Relaxed structures: amorphous Hf72Si28 oxynitride with 17% N

A learned potential made each cell by melting and quenching, and DFT then relaxed it at 0 K.

A cell of the glass, with its volume free (Hf27N12O56Si10), relaxed in r2SCAN+rVV10:
105
Lattice="10.8799 0 0 0 10.8799 0 0 0 10.8799" pbc="T T T"
Hf 4.035 0.803 0.238
Hf 1.555 3.922 0.237
O 8.493 1.549 0.415
Hf 9.046 7.811 0.531
Si 10.089 1.454 0.647
O 3.425 4.911 0.573
O 3.412 9.594 0.56
N 5.035 2.632 0.739
O 10.58 3.076 0.839
O 5.905 0.03 0.852
O 7.521 5.762 0.919
O 5.532 7.068 0.851
O 2.299 0.899 1.221
O 0.077 8.291 1.178
Hf 3.594 6.878 1.323
Hf 1.501 9.799 1.339
Hf 6.884 1.93 1.418
Hf 9.49 4.723 1.803
N 10.642 0.424 1.929
N 7.591 8.668 1.872
Si 6.609 9.997 2.019
O 2.198 3.25 2.087
O 7.856 3.552 2.079
O 0.648 5.297 2.192
Hf 4.294 3.678 2.407
O 2.23 7.984 2.406
O 9.223 6.674 2.475
O 7.606 0.327 2.644
Hf 6.824 6.869 2.646
Hf 0.238 7.326 2.969
O 5.742 4.922 3.131
O 3.279 5.502 3.066
Hf 1.905 1.449 3.211
N 4.985 7.59 3.203
O 2.287 10.298 3.179
O 5.949 2.285 3.286
O 5.513 10.159 3.253
Hf 9.412 10.599 3.545
O 9.4 4.264 3.836
O 10.326 8.93 3.787
O 0.532 2.724 3.941
Hf 1.698 4.458 3.913
Hf 3.788 9.131 3.885
N 3.428 2.752 4.07
Hf 7.342 3.826 4.124
O 8.187 1.951 4.549
Hf 6.4 0.683 4.615
O 7.157 6.138 4.637
O 0.623 6.237 4.665
Hf 4.673 6.22 4.785
O 7.823 10.14 5.04
O 10.272 0.603 5.137
O 2.047 0.762 5.247
N 3.324 7.709 5.229
Hf 9.988 2.743 5.362
O 4.461 10.792 5.393
O 3.363 4.762 5.538
Si 4.091 3.265 5.591
O 5.756 3.484 5.712
O 0.612 4.214 6.028
O 8.309 3.97 6.054
O 0.986 8.86 6.117
Si 0.27 5.819 6.24
Si 3.335 0.693 6.315
Si 2.167 7.83 6.421
Hf 0.697 10.787 6.529
O 6.62 1.002 6.609
Hf 7.695 6.24 6.631
O 5.465 6.339 6.754
N 3.544 2.287 6.851
O 1.576 6.416 7.001
N 9.766 6.195 7.086
Hf 8.05 10.436 7.07
O 7.486 8.244 7.238
N 0.361 1.984 7.351
Hf 7.237 2.884 7.497
O 2.557 10.672 7.454
O 8.756 1.415 7.575
O 3.048 8.133 7.754
O 10.13 10.122 7.907
Hf 1.991 3.229 8.035
O 7.625 5.049 8.221
O 3.457 4.708 8.356
Hf 4.208 6.545 8.375
Si 10.04 1.92 8.535
Si 6.862 8.562 8.783
O 7.2 10.137 8.816
O 5.974 2.814 8.936
O 9.17 3.26 8.921
Hf 9.607 5.215 8.945
O 5.255 8.329 8.919
O 0.683 4.423 9.217
O 4.218 0.142 9.345
Hf 3.246 9.328 9.361
Si 10.567 10.213 9.519
O 5.535 5.557 9.709
N 7.598 7.462 9.838
N 10.536 1.009 9.894
N 2.667 2.674 9.921
Hf 4.53 3.723 9.88
O 1.221 9.718 9.902
O 3.22 7.273 10.207
O 9.475 9.381 10.304
Si 6.557 6.419 10.634
O 9.856 5.892 10.821

A cell of the glass, with its volume free (Hf24N10O53Si10), relaxed in r2SCAN+rVV10:
97
Lattice="10.5747 0 0 0 10.5747 0 0 0 10.5747" pbc="T T T"
Hf 0.578 3.151 0.018
Si 7.746 4.612 0.045
Hf 2.949 8.423 0.12
O 9.194 3.898 0.354
O 4.765 7.485 0.5
O 1.624 7.111 0.62
O 10.429 0.977 0.916
Hf 5.321 3.519 0.942
O 2.116 9.973 1.141
Hf 3.139 1.126 1.22
O 2.359 3.09 1.162
Si 0.133 7.1 1.169
O 10.01 8.644 1.268
N 7.145 9.88 1.538
O 7.147 4.474 1.589
O 4.85 0.105 1.713
O 6.806 1.998 1.687
O 7.347 7.348 1.894
O 4.612 5.024 2.106
O 0.19 3.437 2.236
Si 6.305 0.592 2.352
Hf 8.676 3.028 2.37
Hf 5.178 6.884 2.423
O 4.366 2.529 2.544
O 0.003 6.25 2.503
Hf 10.417 10.299 2.556
Si 1.743 3.105 2.664
O 3.468 7.888 2.67
Si 7.418 8.723 2.786
O 1.838 1.523 3.133
N 9.077 1.265 3.204
O 2.197 4.377 3.536
O 1.173 9.052 3.497
O 8.719 9.274 3.6
O 6.298 0.455 3.95
O 6.172 8.345 3.899
Si 2.677 8.647 3.868
Hf 4.513 3.945 3.979
O 9.053 4.106 4.067
Hf 0.259 5.104 4.068
O 3.53 10.093 4.108
O 4.936 5.973 4.376
O 6.375 3.571 4.59
Hf 8.179 0.485 4.828
O 0.409 0.265 5.208
Hf 2.41 0.922 5.213
O 10.497 6.529 5.248
N 3.44 2.757 5.268
O 2.923 7.876 5.307
Hf 5.097 9.702 5.544
Hf 7.881 3.939 5.822
O 7.981 6.004 5.783
O 8.903 2.078 5.908
O 0.967 3.919 5.882
Hf 6.114 6.624 5.861
O 8.83 9.583 6.16
N 6.59 0.256 6.378
Si 10.4 9.913 6.414
Si 2.431 3.373 6.462
N 3.313 10.145 6.695
O 0.478 8.518 6.772
N 5.791 8.313 6.942
Hf 9.768 6.408 7.046
N 1.841 1.93 7.162
Hf 10.383 2.523 7.207
O 6.946 2.899 7.343
O 9.408 4.4 7.309
Hf 2.394 8.262 7.282
Si 6.267 1.422 7.524
N 5.748 5.512 7.46
O 3.095 4.449 7.572
O 10.354 0.365 7.658
O 1.149 6.334 7.702
N 4.701 1.878 7.841
Hf 7.499 9.331 7.787
O 8.517 7.575 8.113
Hf 3.153 0.78 8.421
Hf 5.261 3.813 8.38
Si 2.293 5.587 8.589
O 6.929 0.604 8.838
N 3.306 6.999 8.784
O 1.716 9.387 9.037
Hf 5.4 6.804 9.114
O 10.184 2.181 9.159
O 8.993 9.617 9.531
O 1.497 4.589 9.604
O 6.532 8.62 9.569
Hf 0.145 0.09 9.687
O 4.145 9.908 9.695
O 6.775 3.529 9.855
O 1.933 1.424 9.976
O 4.673 4.887 9.967
O 7.292 6.077 10.036
Hf 5.895 10.443 10.419
O 4.624 1.838 10.499
O 9.749 6.55 10.549
Hf 8.332 7.934 10.501

A cell of the glass, with its volume free (Hf25N10O53Si9), relaxed in r2SCAN+rVV10:
97
Lattice="10.5858 0 0 0 10.5858 0 0 0 10.5858" pbc="T T T"
O 7.175 1.18 0.059
N 4.083 4.198 0.13
Si 5.669 0.586 0.216
O 5.584 6.722 0.16
O 0.465 9.629 0.246
O 10.269 3.725 0.468
O 1.633 2.163 0.81
O 7.918 4.692 0.781
Hf 9.269 10.522 0.819
Hf 5.867 4.964 0.964
Hf 4.228 8.66 1.16
Hf 3.572 2.349 1.384
O 10.34 6.272 1.367
N 3.014 6.785 1.43
O 9.203 1.831 1.483
O 8.097 7.598 1.463
Hf 1.043 7.924 1.497
N 4.921 0.669 1.77
O 2.493 9.427 1.819
Hf 0.306 2.815 2.317
Hf 8.65 5.729 2.326
O 7.749 10.233 2.335
N 10.424 9.278 2.612
O 6.736 2.826 2.681
O 1.412 4.347 2.683
O 6.536 5.853 2.705
O 5.44 8.298 2.677
O 4.02 3.791 2.821
O 2.534 1.625 3.094
Hf 2.831 5.69 3.113
Hf 8.62 8.661 3.237
Hf 6.352 0.828 3.26
O 9.186 3.898 3.256
Hf 1.597 10.388 3.418
Si 5.774 7.034 3.623
O 0.05 1.298 3.666
O 1.355 6.899 3.733
Si 7.815 3.201 3.869
O 9.31 6.784 3.868
O 4.448 6.347 4.194
O 3.149 9.552 4.326
Hf 3.45 2.729 4.611
O 6.976 7.604 4.567
O 5.027 1.363 4.72
N 7.896 1.727 4.691
O 7.298 4.454 4.841
O 8.939 9.335 5.097
O 6.359 10.099 5.229
O 1.853 3.871 5.307
Hf 0.067 6.53 5.308
O 0.82 10.142 5.325
Hf 9.646 0.728 5.35
O 4.755 3.913 5.548
Hf 4.265 10.038 5.787
O 2.923 1.32 5.999
Si 6.172 4.333 6.037
O 10.293 2.331 6.262
Hf 7.442 8.64 6.281
O 1.113 7.712 6.4
O 5.079 8.172 6.372
Hf 6.727 1.319 6.462
Si 0.784 3.497 6.465
O 8.868 6.959 6.499
O 10.407 4.886 6.559
Si 1.141 9.303 6.664
O 6.303 5.745 6.904
O 7.028 3.335 7.046
N 8.189 0.14 7.183
O 2.66 9.621 7.276
O 5.078 0.592 7.396
Si 5.323 7.038 7.501
Hf 8.458 5.305 7.569
O 1.609 2.98 7.774
Hf 3.355 1.574 7.928
N 0.107 9.715 7.918
O 4.3 3.335 8.052
O 6.608 7.83 8.192
O 4.12 6.372 8.277
Si 9.267 10.48 8.536
O 9.42 4.019 8.827
O 1.997 0.877 9.248
O 8.636 6.435 9.219
Hf 1.702 9.457 9.334
N 9.68 1.317 9.495
Si 4.897 3.247 9.537
Hf 0.756 2.577 9.591
O 1.555 4.77 9.604
N 8.537 9.483 9.737
O 6.453 3.715 9.788
O 3.345 8.416 9.901
N 4.56 1.631 9.992
Hf 3.046 6.138 9.985
O 1.112 7.249 9.989
Hf 10.377 5.588 10.077
Hf 7.316 7.998 10.154
Hf 8.365 2.822 10.42
O 5.777 9.521 10.543

A cell of the glass, with its volume free (Hf26N12O56Si11), relaxed in r2SCAN+rVV10:
105
Lattice="10.9 0 0 0 10.9 0 0 0 10.9" pbc="T T T"
N 8.282 6.42 0.135
O 1.458 3.534 0.331
O 1.344 9.518 0.257
Si 4.63 0.407 0.538
O 9.618 4.217 0.454
Hf 1.394 5.623 0.65
O 5.044 4.282 0.653
N 7.285 8.957 0.733
O 0.376 1.044 0.846
O 4.06 1.904 0.831
Hf 4.358 6.292 0.876
O 2.648 7.631 0.904
Si 8.5 5.106 1.245
O 0.112 7.085 1.276
Hf 8.93 7.922 1.602
Hf 10.857 2.784 1.716
O 5.124 10.475 1.821
O 7.137 4.618 1.966
O 3.077 5.138 2.037
Hf 5.243 3.114 2.337
Hf 1.372 8.906 2.296
O 6.548 1.745 2.353
O 0.61 4.798 2.384
O 5.102 7.122 2.512
O 9.156 2.631 2.624
O 9.148 5.834 2.591
Hf 6.146 9.035 2.784
N 10.334 8.762 3.022
O 2.228 10.494 2.991
N 7.761 7.775 3.322
Hf 0.075 6.633 3.464
N 0.977 2.374 3.574
N 1.962 7.369 3.557
Hf 8.02 1.416 3.693
O 3.672 2.713 3.684
Hf 2.085 4.201 3.691
O 7.502 10.329 3.723
Hf 7.288 5.723 3.791
O 5.861 4.129 3.989
O 9.855 0.47 4.252
Hf 2.666 0.966 4.283
O 4.91 8.914 4.373
Hf 3.812 7.113 4.456
Hf 9.022 9.195 4.608
Si 10.898 1.642 4.857
O 0.401 5.139 4.91
O 3.345 5.113 4.963
O 5.789 6.351 5.06
O 7.213 2.165 5.299
O 10.068 7.296 5.318
N 8.455 5.194 5.486
O 9.919 2.678 5.631
O 3.445 10.688 5.689
N 1.261 1.098 5.842
Hf 4.924 4.02 5.807
Si 10.032 5.711 5.82
O 7.217 8.483 6.129
O 3.61 7.787 6.331
Hf 4.882 9.335 6.404
Hf 8.252 3.242 6.532
O 4.508 2.263 6.587
N 9.169 10.088 6.599
Hf 6.608 6.443 6.894
O 6.605 4.327 6.967
O 6.351 10.763 6.968
O 1.092 9.348 7.246
Si 7.615 9.74 7.157
O 4.607 5.427 7.288
Hf 2.201 0.215 7.404
O 10.411 5.322 7.393
N 1.871 6.501 7.601
N 5.614 7.885 8.032
O 4.087 10.411 7.982
Si 1.255 7.955 8.079
Hf 5.158 1.259 8.16
O 7.228 1.952 8.225
Si 1.016 5.218 8.166
O 1.777 3.821 8.285
O 7.987 6.533 8.421
Hf 3.892 6.781 8.433
Hf 10.048 9.735 8.377
O 9.177 3.485 8.577
O 10.645 7.882 8.732
O 3.038 1.528 8.821
N 7.852 9.476 8.863
O 0.602 0.183 9.096
O 4.897 3.252 9.22
O 2.481 8.366 9.163
Si 8.103 2.591 9.425
Hf 9.272 5.398 9.458
O 0.378 5.522 9.7
Hf 6.817 7.724 9.801
Hf 2.867 3.186 9.857
O 5.637 5.893 9.876
O 7.309 3.878 10.115
Si 5.752 4.287 10.091
O 3.055 5.494 10.165
O 5.825 0.555 10.253
O 8.617 1.558 10.505
O 4.579 7.984 10.503
O 9.787 10.032 10.606
Hf 7.721 10.611 10.553
Si 3.026 8.827 10.651
O 3.527 10.352 10.741
Si 0.373 10.761 10.704

A cell of the glass, with its volume free (Hf24N10O51Si9), relaxed in r2SCAN+rVV10:
94
Lattice="10.7278 0 0 0 10.7278 0 0 0 10.7278" pbc="T T T"
Hf 0.623 1.668 0.109
Hf 3.612 0.307 0.157
O 6.987 2.305 0.158
O 1.043 5.793 0.396
O 4.808 9.424 0.564
O 3.618 6.675 0.72
O 6.817 4.991 0.832
Si 7.715 6.307 0.847
O 6.702 7.573 0.812
Hf 1.694 7.703 0.755
O 4.672 1.594 1.152
O 10.457 3.339 1.173
O 2.135 1.398 1.351
Si 6.254 1.833 1.543
O 2.43 9.44 1.705
O 3.132 4.146 1.77
O 0.128 7.994 1.832
O 8.741 6.422 2.08
Hf 6.259 9.138 2.145
N 6.804 0.397 2.242
O 8.515 9.047 2.181
Si 9.482 7.788 2.592
O 9.837 1.435 2.683
O 6.437 2.951 2.685
Hf 3.973 5.823 2.672
Si 10.126 3.025 2.759
Hf 2.671 2.498 2.962
O 5.249 7.359 2.973
O 8.961 3.967 3.251
Si 2.752 9.856 3.258
O 4.369 9.914 3.35
Hf 8.688 10.696 3.486
O 0.792 3.401 3.6
O 4.197 1.724 3.738
O 1.883 0.517 3.752
N 2.444 6.304 3.867
O 5.108 4.815 4.049
Hf 7.217 4.059 4.148
O 9.682 7.727 4.179
N 6.824 9.322 4.171
Hf 5.702 0.578 4.257
O 7.382 6.092 4.639
N 2.04 9.035 4.621
O 7.676 1.149 4.701
O 10.244 10.345 4.735
Hf 6.053 7.643 4.848
O 2.985 3.579 4.903
Si 1.082 10.458 5.049
Si 2.582 7.489 5.11
Hf 1.338 4.831 5.207
Si 4.541 3.879 5.316
O 5.78 2.817 5.386
O 10.176 5.316 5.612
O 4.177 7.629 5.712
O 8.192 3.474 5.82
Hf 8.937 6.874 5.788
O 5.638 0.268 6.277
O 1.401 0.473 6.447
N 1.924 6.673 6.467
Hf 7.306 1.762 6.62
O 4.546 4.868 6.579
O 7.088 7.864 6.647
O 0.829 3.47 6.725
Hf 9.525 4.014 7.255
O 8.219 5.585 7.363
O 3.55 2.385 7.485
O 9.738 7.75 7.52
O 9.181 2.015 7.606
Hf 4.073 6.482 7.568
Hf 1.704 1.934 7.79
Hf 5.659 10.022 8.04
O 7.462 0.245 8.125
N 6.36 2.739 8.193
Hf 0.828 7.084 8.18
O 4.277 8.401 8.449
O 10.643 5.391 8.506
Hf 7.729 7.198 8.486
Si 4.75 2.297 8.633
O 2.717 5.963 8.927
N 5.85 6.163 8.97
N 4.709 0.657 9.175
O 6.705 8.747 9.285
Hf 8.214 1.604 9.418
O 8.7 3.711 9.411
O 1.905 0.76 9.528
N 1.146 3.324 9.688
Hf 6.357 4.222 9.687
O 1.319 8.301 9.693
N 4.408 3.552 9.79
O 8.684 6.35 10.23
Hf 5.09 7.698 10.203
O 9.686 0.772 10.354
Hf 2.736 4.535 10.416
Hf 10.259 4.704 10.359
